Relaxed structures from a DFT study of an O vacancy near the interface of SiO2 on Si(001) (model 3)

They can include metastable forms and reference structures, such as a clean host or a free molecule. Learned potentials proposed many of the starting structures, and made any amorphous part.

A periodic cell (H6O68Si133, charge +2), relaxed in HSE06:
207
Lattice="10.8886 0 0 0 10.8886 0 0.5359 0.1607 30.0152" pbc="T T T"
O 8.251 2.799 0.249
O 2.775 8.248 0.161
Si 1.622 7.175 0.635
Si 1.303 1.3 0.701
Si 9.153 9.146 0.723
Si 3.892 9.363 0.667
Si 7.198 1.664 0.827
Si 9.346 3.899 0.796
Si 4.36 4.128 0.769
Si 7.438 7.441 0.789
Si 2.765 5.468 1.878
Si 5.55 8.257 1.947
Si 2.806 0.075 2.014
Si 8.274 5.588 2.017
Si 0.056 8.256 2.003
Si 8.279 0.011 2.054
Si 10.903 2.696 2.066
Si 5.647 2.812 2.165
Si 1.437 4.118 3.31
Si 4.188 6.819 3.27
Si 4.196 1.409 3.382
Si 9.688 6.834 3.404
Si 1.422 9.615 3.37
Si 6.829 9.615 3.39
Si 9.606 1.35 3.455
Si 6.952 4.232 3.454
Si 2.819 8.195 4.644
Si 2.807 2.777 4.693
Si 0.128 5.457 4.74
Si 5.508 5.527 4.743
Si 8.245 8.215 4.686
Si 0.095 0.031 4.788
Si 5.517 0.061 4.775
Si 8.271 2.778 4.755
Si 1.463 1.413 6.084
Si 6.892 1.425 6.101
Si 4.163 4.131 6.071
Si 9.652 4.104 6.101
Si 1.489 6.842 6.057
Si 6.895 6.872 6.079
Si 4.15 9.545 6.062
Si 9.594 9.55 6.087
Si 8.249 0.039 7.441
Si 5.522 2.775 7.431
Si 2.821 5.485 7.44
Si 8.257 5.473 7.408
Si 5.523 8.215 7.434
Si 10.979 8.18 7.403
Si 2.803 10.913 7.419
Si 10.992 2.741 7.46
Si 4.162 1.396 8.761
Si 9.617 1.38 8.811
Si 1.469 4.103 8.792
Si 6.904 4.118 8.78
Si 4.184 6.84 8.802
Si 9.628 6.815 8.762
Si 1.436 9.545 8.767
Si 6.874 9.574 8.793
Si 5.505 0.059 10.129
Si 2.829 2.74 10.145
Si 10.976 5.442 10.121
Si 5.555 5.469 10.139
Si 2.795 8.198 10.137
Si 8.245 8.169 10.092
Si 10.978 10.885 10.145
Si 8.245 2.749 10.152
Si 1.466 1.361 11.485
Si 6.848 1.409 11.505
Si 4.211 4.098 11.495
Si 9.628 4.096 11.504
Si 1.456 6.781 11.47
Si 6.923 6.817 11.495
Si 9.587 9.504 11.458
Si 4.143 9.595 11.479
Si 10.99 2.704 12.822
Si 2.852 5.446 12.831
Si 10.914 8.082 12.782
Si 5.53 8.22 12.76
Si 8.19 10.862 12.77
Si 5.534 2.78 12.93
Si 8.274 5.447 12.879
Si 2.798 10.922 12.899
Si 9.551 1.318 14.077
Si 4.217 6.884 14.131
Si 1.37 9.437 14.075
Si 1.503 4.045 14.161
Si 6.85 9.529 14.174
Si 4.166 1.413 14.295
Si 6.939 4.134 14.306
Si 9.626 6.771 14.277
Si 2.758 8.168 15.445
Si 10.831 10.728 15.37
Si 11.055 5.358 15.543
Si 8.222 8.194 15.549
Si 8.33 2.67 15.564
Si 5.686 5.72 15.557
Si 5.545 10.909 15.578
Si 2.985 2.944 15.66
O 1.031 0.766 16.168
Si 10.131 3.585 16.77
Si 4.12 4.605 16.762
Si 1.74 6.552 16.811
Si 3.958 9.657 16.758
Si 7.191 1.099 16.908
Si 9.335 9.728 16.866
Si 6.834 7.115 17.083
O 2.343 2.559 17.176
Si 0.843 1.942 17.254
O 2.947 5.586 17.358
O 8.285 10.878 17.421
H 3.096 10.558 17.569
O 4.86 3.92 18.079
O 1.032 7.2 18.128
H 9.834 3.988 18.162
Si 5.316 8.525 18.202
O 9.932 8.97 18.202
O 6.574 1.863 18.272
O 7.512 4.316 18.337
Si 6.243 3.382 18.636
O 0.445 1.226 18.655
Si 7.974 5.86 18.749
O 9.504 6.396 18.802
Si 10.569 7.636 18.865
O 6.013 9.725 19.119
O 4.542 7.546 19.285
Si 10.993 1.122 20.216
O 5.898 3.502 20.369
O 7.628 5.678 20.361
O 10.985 7.989 20.396
O 9.383 1.086 20.5
O 4.835 0.799 20.563
Si 5.713 10.284 20.598
O 0.683 10.606 20.819
O 0.749 2.429 20.906
O 3.348 2.934 20.935
Si 4.514 7.521 20.89
Si 4.783 2.295 21.151
Si 6.464 5.035 21.232
O 7.049 10.812 21.308
O 5.393 6.211 21.368
O 5.028 9.007 21.39
Si 10.853 9.257 21.38
O 3.044 7.191 21.479
O 9.273 9.554 21.546
Si 8.611 0.131 21.565
O 1.674 4.832 21.631
Si 1.909 3.215 21.678
Si 2.452 6.012 22.418
O 6.909 4.367 22.621
O 5.302 2.349 22.664
O 0.524 8.936 22.856
O 8.799 0.807 23.013
O 1.936 2.615 23.17
O 3.687 5.282 23.176
Si 6.225 3.268 23.634
O 1.537 6.667 23.575
H 2.189 3.161 23.917
Si 0.91 8.044 24.12
O 7.234 2.319 24.439
Si 8.257 1.053 24.493
O 5.358 4.078 24.715
Si 4.086 5.073 24.717
O 10.518 7.592 25.029
O 1.853 8.883 25.099
O 7.59 10.573 25.059
O 9.503 1.477 25.413
O 2.803 4.323 25.364
O 4.396 6.487 25.403
O 8.593 5.83 25.717
O 5.947 8.605 25.798
O 0.837 2.76 26.116
Si 9.407 7.206 26.066
H 3.135 10.792 26.131
Si 7.232 9.499 26.215
Si 4.855 7.607 26.475
O 8.489 8.448 26.451
Si 2.462 9.533 26.457
Si 10.302 2.173 26.605
Si 2.033 3.703 26.633
O 9.452 3.523 27.031
O 3.569 8.446 26.981
Si 8.866 4.989 27.095
O 3.057 2.807 27.467
O 5.294 4.191 27.524
O 1.453 4.945 27.492
O 10.068 6.268 27.476
O 1.255 9.838 27.513
O 6.941 10.308 27.563
O 5.585 6.822 27.689
O 10.517 1.081 27.767
O 5.254 1.483 27.762
Si 4.53 2.879 28.116
O 7.647 5.145 28.081
Si 6.053 5.405 28.291
Si 11.389 5.721 28.515
Si 11.176 10.676 28.531
Si 6.068 0.329 28.574
O 10.04 9.686 29.136
O 1.314 6.857 29.265
O 5.034 10.251 29.339
O 10.565 4.718 29.434
H 7.704 7.319 29.372
O 7.084 1.097 29.537
H 2.372 2.39 29.723
O 4.414 3.14 29.698
O 1.077 0.305 29.823
O 5.766 5.36 29.867

A periodic cell (H6O68Si133, charge +1, net moment 1 μB), relaxed in HSE06:
207
Lattice="10.8886 0 0 0 10.8886 0 0.5359 0.1607 30.0152" pbc="T T T"
O 2.833 8.203 0.207
O 8.335 2.733 0.303
Si 1.307 1.274 0.75
Si 4.403 4.127 0.696
Si 1.686 7.115 0.671
Si 3.941 9.329 0.69
Si 7.262 1.604 0.842
Si 7.474 7.392 0.811
Si 9.165 9.113 0.775
Si 9.463 3.78 0.897
Si 2.834 5.428 1.909
Si 2.834 0.036 2.027
Si 8.341 5.532 2.006
Si 0.102 8.219 2.01
Si 5.595 8.218 1.979
Si 5.676 2.789 2.111
Si 8.313 10.856 2.124
Si 0.061 2.6 2.218
Si 4.235 6.779 3.302
Si 4.232 1.395 3.368
Si 1.496 4.088 3.353
Si 6.99 4.186 3.433
Si 9.724 6.803 3.41
Si 1.456 9.575 3.39
Si 6.853 9.579 3.433
Si 9.634 1.267 3.557
Si 2.859 2.746 4.721
Si 2.855 8.161 4.663
Si 8.283 8.178 4.708
Si 5.538 0.048 4.786
Si 8.292 2.746 4.779
Si 0.167 5.436 4.757
Si 5.564 5.483 4.753
Si 0.144 10.851 4.851
Si 1.502 1.386 6.108
Si 6.913 1.402 6.125
Si 4.209 4.105 6.092
Si 9.68 4.084 6.111
Si 1.519 6.819 6.08
Si 6.931 6.839 6.097
Si 4.174 9.528 6.075
Si 9.625 9.5 6.13
Si 8.293 5.451 7.429
Si 11.012 8.145 7.441
Si 5.553 8.195 7.439
Si 2.835 10.891 7.445
Si 0.133 2.723 7.469
Si 5.554 2.754 7.462
Si 2.856 5.463 7.454
Si 8.277 10.905 7.458
Si 4.186 1.38 8.784
Si 9.642 1.368 8.822
Si 1.495 4.087 8.803
Si 6.934 4.105 8.8
Si 4.211 6.83 8.813
Si 9.655 6.791 8.792
Si 1.462 9.53 8.79
Si 6.897 9.557 8.806
Si 11.005 5.424 10.142
Si 8.27 8.158 10.106
Si 5.53 10.935 10.144
Si 2.851 2.73 10.161
Si 8.274 2.74 10.169
Si 5.582 5.464 10.152
Si 2.823 8.188 10.154
Si 11.002 10.88 10.159
Si 1.485 1.359 11.502
Si 6.865 1.407 11.515
Si 4.231 4.098 11.503
Si 9.651 4.09 11.524
Si 1.478 6.775 11.483
Si 6.942 6.817 11.51
Si 9.606 9.505 11.467
Si 4.163 9.592 11.497
Si 11.012 2.704 12.842
Si 2.875 5.446 12.844
Si 10.934 8.086 12.787
Si 5.55 8.222 12.776
Si 8.205 10.862 12.775
Si 5.55 2.783 12.938
Si 8.294 5.451 12.892
Si 2.818 10.924 12.914
Si 9.556 1.325 14.081
Si 4.232 6.89 14.144
Si 1.386 9.441 14.085
Si 1.523 4.055 14.176
Si 6.864 9.542 14.186
Si 4.179 1.427 14.309
Si 6.948 4.146 14.313
Si 9.639 6.791 14.281
Si 10.845 10.743 15.364
Si 11.076 5.391 15.537
Si 2.778 8.181 15.458
Si 8.339 2.687 15.564
Si 5.702 5.734 15.571
Si 8.24 8.217 15.559
Si 5.564 10.93 15.589
Si 3 2.958 15.682
O 1.051 0.815 16.117
Si 10.136 3.628 16.749
Si 4.136 4.621 16.782
Si 1.756 6.572 16.825
Si 3.973 9.68 16.765
Si 7.205 1.127 16.922
Si 9.353 9.758 16.872
Si 6.844 7.143 17.091
Si 0.83 1.978 17.214
O 2.341 2.575 17.193
O 2.959 5.601 17.371
O 8.298 10.902 17.425
H 3.099 10.584 17.558
O 4.885 3.947 18.098
H 9.85 4.018 18.146
O 1.039 7.222 18.134
Si 5.324 8.555 18.219
O 9.943 8.995 18.203
O 6.598 1.897 18.283
O 7.537 4.349 18.361
O 0.333 1.245 18.57
Si 6.268 3.414 18.663
Si 7.983 5.901 18.761
O 9.515 6.429 18.82
Si 10.582 7.67 18.88
O 6.027 9.749 19.131
O 4.536 7.58 19.291
Si 10.989 1.165 20.155
O 5.926 3.542 20.385
O 7.605 5.758 20.363
O 10.997 8.048 20.396
O 4.927 0.83 20.608
O 9.405 1.121 20.555
Si 5.764 10.291 20.627
O 0.753 10.665 20.694
O 0.789 2.481 20.766
O 3.382 2.932 20.928
Si 4.487 7.556 20.9
Si 4.822 2.326 21.183
Si 6.456 5.097 21.243
O 7.131 10.732 21.322
O 5.351 6.238 21.371
O 5.031 9.03 21.397
Si 10.984 9.342 21.367
O 1.688 4.868 21.474
O 3.011 7.241 21.466
Si 1.914 3.259 21.598
Si 8.664 0.17 21.652
O 9.429 9.647 21.694
Si 2.37 6.042 22.357
O 6.91 4.458 22.632
O 5.329 2.42 22.693
O 0.855 9.06 22.752
O 8.732 0.909 23.072
O 1.845 2.685 23.094
O 3.571 5.307 23.157
O 1.352 6.627 23.451
Si 6.212 3.387 23.667
H 2.09 3.209 23.862
Si 0.679 8.008 23.965
O 10.015 7.726 24.245
O 7.242 2.497 24.489
Si 8.158 1.155 24.553
O 5.296 4.199 24.691
Si 3.96 5.108 24.705
Si 8.627 7.282 24.93
O 7.284 10.758 25.013
O 2.727 4.266 25.331
O 1.374 8.563 25.291
O 4.208 6.536 25.378
O 9.401 1.454 25.522
O 8.82 5.825 25.641
O 5.609 8.767 25.79
H 2.813 10.575 25.807
O 8.186 8.454 25.99
Si 7 9.562 26.082
O 0.786 2.718 26.181
Si 2.171 9.409 26.424
Si 4.644 7.65 26.476
Si 2.047 3.605 26.649
Si 10.206 2.229 26.685
O 3.321 8.406 27.013
O 9.389 3.583 27.062
Si 9.011 5.162 27.109
O 3.145 2.66 27.345
O 5.309 4.181 27.473
O 6.937 10.244 27.537
O 1.642 4.804 27.63
O 5.443 6.843 27.633
O 1.139 9.919 27.56
O 5.366 1.479 27.802
O 10.197 6.01 27.829
O 10.41 1.153 27.876
O 7.627 5.332 27.908
Si 4.573 2.856 28.066
Si 6.051 5.446 28.188
Si 6.135 0.282 28.586
Si 0.617 5.521 28.649
Si 11.078 10.735 28.59
O 9.964 9.731 29.211
O 1.421 6.721 29.356
H 7.722 7.313 29.395
O 5.084 10.233 29.375
O 7.191 0.987 29.563
O 4.394 3.158 29.643
O 10.982 4.427 29.701
H 2.382 2.385 29.793
O 5.792 5.356 29.784
O 1.018 0.324 29.883

A periodic cell (H6O68Si133), relaxed in HSE06:
207
Lattice="10.8886 0 0 0 10.8886 0 0.5359 0.1607 30.0152" pbc="T T T"
O 2.807 8.166 0.136
O 8.296 2.685 0.25
Si 4.408 4.095 0.607
Si 1.645 7.077 0.582
Si 3.935 9.282 0.603
Si 1.288 1.264 0.71
Si 7.235 1.525 0.748
Si 9.406 3.763 0.821
Si 7.459 7.36 0.796
Si 9.142 9.089 0.763
Si 2.825 5.399 1.832
Si 5.573 8.194 1.947
Si 5.67 2.747 2.038
Si 8.32 5.498 1.992
Si 0.095 8.185 1.968
Si 2.832 10.893 1.956
Si 8.292 10.832 2.102
Si 0.041 2.611 2.153
Si 4.224 1.367 3.32
Si 1.491 4.074 3.31
Si 4.218 6.747 3.262
Si 1.462 9.547 3.345
Si 6.973 4.137 3.401
Si 9.72 6.775 3.384
Si 6.837 9.552 3.414
Si 9.632 1.262 3.51
Si 2.857 8.14 4.641
Si 2.857 2.726 4.686
Si 0.174 5.421 4.739
Si 5.557 5.454 4.723
Si 8.283 8.156 4.692
Si 5.533 0.033 4.768
Si 8.296 2.726 4.762
Si 0.149 10.839 4.807
Si 1.507 1.366 6.091
Si 6.921 1.383 6.115
Si 4.21 4.082 6.078
Si 9.687 4.066 6.101
Si 1.528 6.804 6.073
Si 6.934 6.81 6.084
Si 4.179 9.508 6.068
Si 9.636 9.489 6.109
Si 8.307 5.435 7.433
Si 0.139 8.141 7.439
Si 5.568 8.178 7.442
Si 2.845 10.879 7.445
Si 0.147 2.709 7.469
Si 5.571 2.743 7.459
Si 2.871 5.449 7.455
Si 8.295 10.892 7.456
Si 4.209 1.368 8.789
Si 9.66 1.355 8.837
Si 1.514 4.076 8.814
Si 6.953 4.09 8.819
Si 4.23 6.814 8.832
Si 9.677 6.781 8.799
Si 1.479 9.52 8.807
Si 6.92 9.544 8.815
Si 8.3 8.15 10.126
Si 2.884 2.725 10.176
Si 8.3 2.729 10.202
Si 11.039 5.426 10.164
Si 5.609 5.453 10.186
Si 2.851 8.184 10.183
Si 5.558 10.93 10.162
Si 11.027 10.874 10.188
Si 1.531 1.353 11.526
Si 4.258 4.084 11.549
Si 1.514 6.773 11.531
Si 6.974 6.819 11.545
Si 9.634 9.492 11.504
Si 4.202 9.589 11.533
Si 6.887 1.396 11.559
Si 9.688 4.092 11.553
Si 10.976 8.093 12.847
Si 5.595 8.23 12.831
Si 8.223 10.837 12.823
Si 11.077 2.715 12.865
Si 2.931 5.456 12.905
Si 8.337 5.461 12.93
Si 5.576 2.774 13.006
Si 2.868 10.929 12.962
Si 9.615 1.316 14.064
Si 1.452 9.441 14.147
Si 1.583 4.061 14.236
Si 4.306 6.897 14.226
Si 9.675 6.8 14.347
Si 6.894 9.529 14.287
Si 4.218 1.407 14.409
Si 6.983 4.173 14.356
Si 10.898 10.765 15.39
Si 8.398 2.681 15.521
Si 2.838 8.177 15.542
Si 11.123 5.397 15.594
Si 5.8 5.781 15.686
Si 8.271 8.196 15.673
Si 5.593 10.903 15.725
Si 3.064 2.986 15.776
O 1.068 0.902 16.107
Si 10.118 3.659 16.779
Si 7.292 1.181 16.946
Si 4.246 4.644 16.886
Si 1.808 6.564 16.906
Si 4.025 9.604 16.947
Si 9.417 9.776 16.911
Si 0.832 2.022 17.251
O 2.345 2.619 17.258
Si 6.954 7.141 17.33
O 3.037 5.619 17.441
O 8.37 10.931 17.444
H 3.105 10.537 17.654
H 9.678 4.065 18.127
O 6.821 2.067 18.237
O 5.07 4.047 18.157
O 1.082 7.21 18.212
O 10.017 9.009 18.23
Si 5.422 8.538 18.464
O 11.218 1.224 18.566
Si 6.357 3.457 18.922
O 7.589 4.516 19.022
Si 10.653 7.718 18.981
O 9.591 6.489 19.065
Si 8.021 6.074 19.278
O 5.992 9.872 19.261
O 4.949 7.523 19.682
Si 10.954 1.303 20.153
O 5.865 3.161 20.414
O 11.12 8.219 20.447
O 9.371 1.266 20.534
O 0.706 2.693 20.624
Si 5.678 10.476 20.734
O 4.671 0.843 20.763
O 0.732 10.863 20.817
O 7.793 6.363 20.887
O 3.278 3.005 21.048
Si 4.737 2.384 21.253
O 1.657 5.048 21.348
Si 4.708 7.735 21.28
O 7.068 10.993 21.34
Si 10.956 9.506 21.409
Si 1.8 3.428 21.545
Si 8.623 0.318 21.622
O 3.179 7.308 21.577
O 4.985 9.298 21.606
O 9.364 9.768 21.597
O 5.694 6.879 22.24
Si 2.386 6.116 22.32
Si 7.169 6.203 22.404
O 5.243 2.545 22.781
O 7.011 4.614 22.768
O 0.74 9.195 22.837
O 1.459 2.931 23.038
O 8.758 0.974 23.081
O 3.482 5.231 23.118
O 1.357 6.717 23.399
Si 6.211 3.508 23.652
H 1.901 3.312 23.8
O 9.858 7.597 23.926
Si 0.524 8.001 23.906
Si 8.417 7.073 24.426
Si 8.073 1.189 24.518
O 7.204 2.55 24.487
O 5.299 4.32 24.712
Si 3.89 5.089 24.662
O 7.143 10.787 24.888
O 2.697 4.197 25.31
O 4.013 6.551 25.312
O 8.669 5.775 25.405
O 7.801 8.281 25.37
O 1.019 8.469 25.361
O 9.29 1.385 25.561
H 2.604 10.43 25.619
O 5.344 8.831 25.749
Si 6.826 9.504 25.839
O 0.731 2.663 26.183
Si 4.454 7.643 26.418
Si 1.957 9.341 26.361
Si 2.016 3.538 26.621
Si 10.12 2.225 26.656
O 9.309 3.609 26.935
Si 8.935 5.195 26.899
O 3.107 8.35 26.977
O 3.13 2.598 27.315
O 5.314 4.109 27.414
O 6.933 10.114 27.358
O 5.298 6.806 27.535
O 1.033 9.977 27.526
O 1.614 4.739 27.611
O 10.176 6.007 27.594
O 5.376 1.396 27.735
O 7.573 5.423 27.74
O 10.31 1.204 27.908
Si 4.582 2.78 28
Si 5.997 5.436 28.069
Si 6.171 0.165 28.451
Si 0.534 5.518 28.522
Si 10.989 10.771 28.578
O 9.901 9.739 29.203
O 1.336 6.704 29.279
O 5.126 10.124 29.275
H 7.722 7.265 29.38
O 7.224 0.865 29.456
O 4.42 3.089 29.583
O 10.82 4.47 29.582
H 2.375 2.359 29.742
O 5.777 5.328 29.679
O 0.954 0.331 29.869
